Relaxed crystal structures

VB2O4 (C2/c), relaxed in r2SCAN:
{"group": "C2/c", "cell": {"a": 9.58, "b": 5.53, "c": 4.42, "beta": 108.38}, "sites": [["V", "4e", 0.5, 0.8663, 0.25], ["B", "8f", 0.3147, 0.6071, 0.6266], ["O", "8f", 0.6489, 0.85, 0.9831], ["O", "8f", 0.3623, 0.5898, 0.9694]]}

VB2O4 (Cc), relaxed in r2SCAN+U:
{"group": "Cc", "cell": {"a": 5.73, "b": 16.738, "c": 8.753, "beta": 108.45}, "sites": [["V", "4a", 0, 0.0384, 0], ["V", "4a", 0.0926, 0.3772, 0.815], ["V", "4a", 0.3339, 0.2122, 0.6635], ["B", "4a", 0.0519, 0.4994, 0.583], ["B", "4a", 0.074, 0.354, 0.4934], ["B", "4a", 0.2913, 0.2521, 0.0728], ["B", "4a", 0.3409, 0.0436, 0.7982], ["B", "4a", 0.3674, 0.2923, 0.3606], ["B", "4a", 0.418, 0.3943, 0.1646], ["O", "4a", 0.011, 0.495, 0.7398], ["O", "4a", 0.0908, 0.261, 0.917], ["O", "4a", 0.1039, 0.0453, 0.6752], ["O", "4a", 0.1841, 0.4288, 0.0544], ["O", "4a", 0.1962, 0.2581, 0.2106], ["O", "4a", 0.207, 0.4251, 0.5862], ["O", "4a", 0.2513, 0.2938, 0.4856], ["O", "4a", 0.3221, 0.0072, 0.9482], ["O", "4a", 0.4211, 0.3742, 0.3262], ["O", "4a", 0.4234, 0.1758, 0.0909], ["O", "4a", 0.4297, 0.1245, 0.8329], ["O", "4a", 0.4656, 0.3203, 0.0848]]}
